Relaxed point defects in HfSiO4 (I41/a)

Each is one defect in a periodic cell, named by the atoms that it adds and removes. Nearby atoms may have rearranged, and its site needn't be the most stable one. Unless it was free, the lattice is the bulk crystal's, which may come from another functional.

One interstitial Ne atom (Hf18NeO72Si18), loosely relaxed in r2SCAN:
109
Lattice="0 0 -10.4608 -7.0799 -7.0799 -5.2304 -7.0799 7.0799 -5.2304" pbc="T T T"
O -13.413 -0.056 -18.814
O -11.053 -0.057 -17.826
Hf -9.453 -1.177 -16.999
Si -11.803 1.17 -17.011
Hf -9.445 3.518 -16.994
O -8.292 -4.265 -16.22
O -10.575 -2.771 -16.198
O -13.028 0.414 -16.199
O -8.297 0.419 -16.204
O -10.562 1.905 -16.208
O -8.313 5.141 -16.17
O -8.322 -1.908 -15.187
O -10.571 -0.425 -15.2
O -8.289 2.766 -15.214
Si -7.072 -5.896 -14.392
Hf -9.427 -3.512 -14.399
Si -11.801 -1.178 -14.391
Si -7.079 -1.18 -14.384
Hf -9.425 1.163 -14.388
Si -7.077 3.533 -14.4
O -7.833 -4.666 -13.593
O -11.038 -2.389 -13.574
O -6.32 -2.408 -13.584
O -12.562 0.033 -13.574
O -7.818 0.059 -13.573
O -11.054 2.22 -13.563
O -6.327 2.317 -13.577
O -7.834 4.766 -13.592
O -5.477 -4.684 -12.593
O -8.667 -2.392 -12.584
O -3.974 -2.441 -12.594
O -10.173 0.045 -12.584
O -5.47 0.084 -12.593
O -8.694 2.325 -12.593
O -3.966 2.326 -12.592
O -5.469 4.779 -12.597
Si -4.721 -1.179 -11.853
Hf -7.09 -3.561 -11.782
Si -9.427 -1.177 -11.771
Hf -11.801 1.154 -11.773
Hf -7.078 1.205 -11.763
Hf -2.351 1.202 -11.782
Si -9.455 3.551 -11.783
Si -4.719 3.552 -11.781
Hf -7.07 5.897 -11.767
O -8.231 -5.171 -10.989
O -10.663 -1.917 -10.96
O -5.991 -1.916 -11.04
O -12.941 -0.439 -10.96
O -3.452 -0.44 -11.04
O -10.688 2.801 -10.979
O -5.961 2.818 -10.976
O -8.227 4.305 -10.975
O -8.21 -0.418 -10.941
O -5.95 -4.333 -9.993
O -8.21 -2.796 -9.968
O -10.671 0.432 -9.971
O -1.23 0.437 -9.968
O -8.232 1.956 -9.983
O -3.49 1.974 -9.993
O -5.948 5.146 -9.97
O -3.461 -2.893 -9.92
O -5.981 0.537 -9.919
Ne -4.722 -1.178 -9.422
Hf -7.094 -5.924 -9.169
Si -9.449 -3.541 -9.162
Hf -11.801 -1.177 -9.158
Hf -7.137 -1.179 -9.152
Hf -2.307 -1.178 -9.153
Si -9.445 1.191 -9.17
Hf -7.1 3.563 -9.159
Si -4.729 -3.645 -9.123
Si -4.712 1.287 -9.122
O -8.688 -4.77 -8.361
O -10.189 -2.301 -8.355
O -8.687 -0.041 -8.36
O -10.193 2.407 -8.347
O -5.467 2.504 -8.333
O -8.703 4.665 -8.34
O -5.605 -2.581 -8.181
O -3.838 0.223 -8.18
O -7.864 -2.284 -7.351
O -3.133 -2.282 -7.361
O -6.31 -0.076 -7.359
O -1.58 -0.074 -7.35
O -7.828 2.396 -7.363
O -6.348 4.675 -7.352
O -6.354 -4.854 -7.329
O -3.09 2.495 -7.33
Si -7.042 -3.526 -6.605
Si -7.068 1.17 -6.551
Si -2.4 1.169 -6.604
Hf -4.721 -1.181 -6.472
Hf -4.719 3.568 -6.542
Si -7.095 5.899 -6.541
O -5.868 -2.789 -5.692
O -3.576 0.432 -5.692
O -5.835 1.923 -5.749
O -5.833 -5.166 -4.733
O -3.595 -1.933 -4.731
O -5.845 -0.425 -4.731
O -1.119 -0.448 -4.727
O -3.607 2.807 -4.732
O -5.849 4.289 -4.741
Hf -4.731 -3.555 -3.93
Si -2.362 -1.177 -3.923
Hf -4.711 1.198 -3.929
O -3.121 0.052 -3.125
O -0.776 0.034 -2.124

One interstitial Ne atom (Hf18NeO72Si18, charge -2), loosely relaxed in r2SCAN:
109
Lattice="0 0 -10.4608 -7.0799 -7.0799 -5.2304 -7.0799 7.0799 -5.2304" pbc="T T T"
O -13.403 -0.035 -18.796
O -11.064 -0.046 -17.8
Hf -9.458 3.533 -17.07
Hf -9.455 -1.19 -16.997
Si -11.793 1.185 -16.976
O -8.316 -4.28 -16.175
O -10.561 -2.82 -16.186
O -13.03 0.434 -16.177
O -8.344 0.391 -16.191
O -10.546 1.922 -16.167
O -8.339 5.127 -16.171
O -7.971 2.619 -15.39
O -8.328 -1.918 -15.189
O -10.605 -0.463 -15.213
Si -7.079 -5.9 -14.386
Hf -9.442 -3.549 -14.393
Si -11.818 -1.198 -14.382
Si -7.078 -1.204 -14.381
Hf -9.426 1.111 -14.395
Si -6.963 3.512 -14.413
Ne -9.446 3.535 -14.232
O -7.825 -4.684 -13.56
O -6.363 -2.457 -13.596
O -11.064 -2.416 -13.567
O -12.571 0.019 -13.564
O -11.178 2.301 -13.61
O -7.71 4.764 -13.614
O -7.793 0.021 -13.544
O -6.268 2.294 -13.545
O -3.982 -2.378 -12.657
O -5.455 -4.657 -12.552
O -8.712 -2.409 -12.581
O -10.193 0.055 -12.602
O -3.95 2.303 -12.579
O -5.436 4.762 -12.571
O -5.424 0.022 -12.542
O -8.697 2.283 -12.545
Hf -7.115 -3.549 -11.779
Si -9.451 -1.171 -11.778
Hf -7.065 1.148 -11.777
Hf -11.829 1.185 -11.787
Hf -2.355 1.178 -11.764
Si -4.711 3.519 -11.766
Hf -7.064 5.881 -11.789
Si -4.707 -1.247 -11.689
Si -9.442 3.53 -11.724
O -8.222 -5.18 -10.964
O -10.674 -1.916 -10.965
O -6.076 -1.902 -11.008
O -3.466 -0.416 -10.959
O -5.939 2.776 -10.954
O -8.188 4.271 -10.961
O -12.946 -0.452 -10.946
O -8.251 -0.418 -10.944
O -10.685 2.785 -10.949
O -3.844 -2.665 -10.185
O -6.066 -4.29 -9.98
O -8.239 -2.794 -9.971
O -10.696 0.442 -9.968
O -1.228 0.452 -9.972
O -8.219 1.918 -9.971
O -3.494 1.908 -9.963
O -5.96 5.137 -9.965
O -5.968 0.426 -9.949
Hf -7.104 -5.935 -9.152
Si -4.851 -3.537 -9.189
Hf -11.795 -1.167 -9.152
Hf -2.382 -1.138 -9.166
Si -9.452 1.176 -9.168
Si -4.736 1.185 -9.152
Hf -7.079 3.516 -9.158
Si -9.446 -3.548 -9.149
Hf -7.13 -1.163 -9.137
O -8.738 -0.064 -8.351
O -10.196 2.405 -8.35
O -5.453 2.435 -8.36
O -8.696 4.654 -8.361
O -8.695 -4.776 -8.342
O -10.193 -2.314 -8.346
O -5.532 -2.305 -8.329
O -4.013 -0.034 -8.317
O -1.62 -0.074 -7.369
O -7.825 2.379 -7.409
O -3.1 2.395 -7.353
O -6.379 -4.785 -7.343
O -7.86 -2.321 -7.348
O -3.111 -2.304 -7.313
O -6.387 -0.032 -7.313
O -6.349 4.645 -7.329
Hf -4.742 -1.164 -6.551
Si -7.094 -3.539 -6.537
Si -7.106 1.235 -6.452
Si -2.361 1.155 -6.549
Hf -4.696 3.535 -6.547
Si -7.097 5.874 -6.519
O -5.734 1.889 -5.772
O -5.858 -2.797 -5.738
O -3.566 0.407 -5.718
O -5.751 4.266 -4.752
O -5.86 -5.158 -4.742
O -3.593 -1.928 -4.75
O -1.125 -0.46 -4.747
O -5.851 -0.443 -4.723
O -3.573 2.776 -4.739
Hf -4.727 -3.533 -3.933
Si -2.366 -1.193 -3.937
Hf -4.684 1.142 -3.908
O -3.072 0.054 -3.125
O -0.754 0.023 -2.108

One interstitial Ne atom (Hf18NeO72Si18, charge -1, atomic moments summing to 0.8 μB), loosely relaxed in r2SCAN:
109
Lattice="0 0 -10.4608 -7.0799 -7.0799 -5.2304 -7.0799 7.0799 -5.2304" pbc="T T T"
O -13.397 -0.043 -18.807
O -11.055 -0.041 -17.811
Hf -9.45 3.53 -17.058
Hf -9.462 -1.191 -16.995
Si -11.799 1.183 -16.985
O -8.325 -4.28 -16.179
O -10.565 -2.817 -16.179
O -13.038 0.421 -16.194
O -8.347 0.383 -16.194
O -10.556 1.928 -16.175
O -8.333 5.129 -16.174
O -7.974 2.627 -15.397
O -8.325 -1.931 -15.181
O -10.608 -0.463 -15.221
Si -7.072 -5.9 -14.388
Hf -9.446 -3.547 -14.388
Si -11.82 -1.197 -14.387
Si -7.081 -1.197 -14.374
Hf -9.44 1.12 -14.404
Si -6.963 3.513 -14.416
Ne -9.446 3.53 -14.219
O -7.831 -4.679 -13.573
O -11.059 -2.417 -13.573
O -6.356 -2.449 -13.591
O -12.576 0.026 -13.576
O -11.177 2.306 -13.601
O -7.713 4.753 -13.599
O -7.802 0.028 -13.544
O -6.265 2.295 -13.549
O -5.464 -4.661 -12.561
O -8.708 -2.414 -12.581
O -3.977 -2.386 -12.648
O -10.209 0.043 -12.604
O -3.946 2.299 -12.571
O -5.435 4.77 -12.565
O -5.434 0.013 -12.543
O -8.696 2.274 -12.534
Hf -7.111 -3.553 -11.773
Si -9.449 -1.173 -11.779
Hf -7.059 1.146 -11.778
Hf -11.821 1.187 -11.793
Hf -2.35 1.172 -11.763
Si -4.713 3.52 -11.765
Hf -7.07 5.872 -11.794
Si -4.705 -1.251 -11.684
Si -9.446 3.53 -11.726
O -8.228 -5.175 -10.96
O -10.667 -1.922 -10.961
O -6.074 -1.909 -11
O -12.936 -0.438 -10.963
O -8.245 -0.413 -10.952
O -3.467 -0.403 -10.963
O -10.694 2.783 -10.953
O -5.944 2.772 -10.958
O -8.199 4.278 -10.954
O -3.836 -2.657 -10.179
O -6.06 -4.299 -9.976
O -8.236 -2.787 -9.964
O -10.684 0.438 -9.978
O -1.206 0.451 -9.992
O -8.215 1.924 -9.97
O -3.487 1.915 -9.951
O -5.961 5.13 -9.967
O -5.959 0.421 -9.949
Hf -7.108 -5.933 -9.162
Si -4.847 -3.534 -9.189
Hf -11.785 -1.163 -9.159
Hf -2.371 -1.136 -9.172
Si -9.446 1.177 -9.164
Hf -7.079 3.515 -9.154
Si -9.445 -3.549 -9.148
Hf -7.122 -1.161 -9.14
Si -4.73 1.181 -9.143
O -8.731 -0.071 -8.358
O -10.201 2.409 -8.358
O -5.458 2.432 -8.359
O -8.691 4.655 -8.356
O -8.688 -4.777 -8.341
O -10.2 -2.318 -8.343
O -5.541 -2.311 -8.325
O -4.011 -0.042 -8.31
O -1.603 -0.06 -7.372
O -7.835 2.373 -7.411
O -3.103 2.397 -7.352
O -6.376 -4.788 -7.334
O -7.864 -2.317 -7.343
O -3.116 -2.295 -7.304
O -6.38 -0.031 -7.312
O -6.344 4.645 -7.331
Si -7.099 -3.537 -6.536
Hf -4.75 -1.165 -6.549
Si -7.109 1.233 -6.451
Si -2.364 1.156 -6.55
Hf -4.7 3.531 -6.542
Si -7.093 5.878 -6.525
O -5.739 1.891 -5.768
O -5.867 -2.789 -5.731
O -3.569 0.397 -5.722
O -5.849 -5.149 -4.739
O -3.595 -1.941 -4.741
O -1.128 -0.457 -4.748
O -5.851 -0.438 -4.719
O -3.574 2.77 -4.733
O -5.752 4.28 -4.747
Hf -4.735 -3.53 -3.926
Si -2.366 -1.194 -3.934
Hf -4.69 1.148 -3.91
O -3.081 0.056 -3.13
O -0.759 0.022 -2.119
